Crystal record: CaGa2Se2Te2 (Cccm)

This crystal was built from BaGa2Se2Te2 (Cccm; itself a constructed crystal) by replacing Ba by Ca.

Method
The geometry is from r2SCAN (our DFT code, 500 eV cutoff) under symmetry constraints. Single-point runs followed with the hybrid HSE06 (VASP).

Computing times, on virtual CPUs of a shared AMD EPYC server
Method | k-points | One run
r2SCAN (our DFT code) | 4×4×2 | not given
GLLB-SC (GPAW) | 4×4×2 | 4.1 min on 2 CPUs
TASK (GPAW) | 4×4×2 | 6.6 min on 2 CPUs
PBE0 (VASP) | 2×2×1 | not given
HSE06 (VASP) | 2×2×1 | not given
One run is the wall time to compute the 14-atom cell from scratch, at fixed geometry with those k-points, plus any analysis of its bands, orbitals and charges, which differs between methods.

Spin-orbit coupling is left out of the properties listed below, though the crystal holds Te. For the thermal conductivity, force constants were fitted to randomly displaced supercells, with k-meshes of their own, for the phonons' Boltzmann equation with three-phonon, four-phonon and isotope scattering. The crystal is perfect, ordered and at its 0 K volume, and conduction and scattering by electrons are left out. With r2SCAN or PBEsol, half of about 90 measured crystals came within a fifth and nine in ten within a factor of 2, not counting the softest and most anharmonic, for which no value is given. Heat that tunnels between modes is added, by Wigner's formula. Where vibrations are sensitive to thermal motion, as here, PBEsol has typically come out a sixth too low. A random alloy can conduct several times less than an ordered one, and tens of times less if its masses differ widely. A learned potential lacks long-range dipole forces, and is typically 10 to 25% from DFT.

Properties
Band gap (eV): r2SCAN gives 1.28, HSE06 gives 1.80
Formation energy (eV/atom): r2SCAN gives −0.974
Volume per atom (Å³): r2SCAN gives 28.89
Mean lattice thermal conductivity at 300 K (W/(m K)): r2SCAN gives 0.88

In r2SCAN the gap is indirect; the valence edge is mainly Te p and Se p; the conduction edge is mainly Ga s and Se p. The machine-learned potential PET-OMAD-S disagrees on the mean lattice thermal conductivity at 300 K, giving 1.25 W/(m K). PBE0 typically makes a semiconductor's gap 0.5 eV too wide. The hybrid PBE0 in the program VASP disagrees on the band gap, giving 2.48 eV.

Stability
At 0 K, r2SCAN finds no imaginary vibration at the zone centre.

Structure
The crystal is orthorhombic (Cccm). Its primitive cell in POSCAR format:
CaGa2Se2Te2
1.0
3.2785 -5.4561 0
3.2785 5.4561 0
0 0 11.3035
Ga Se Te Ca
4 4 4 2
Direct
0.7454 0.2776 0
0.2546 0.7224 0
0.2776 0.7454 0.5
0.7224 0.2546 0.5
0.142 0.3032 0
0.858 0.6968 0
0.3032 0.142 0.5
0.6968 0.858 0.5
0 0.5 0.3237
0 0.5 0.6763
0.5 0 0.1763
0.5 0 0.8237
0 0 0.25
0 0 0.75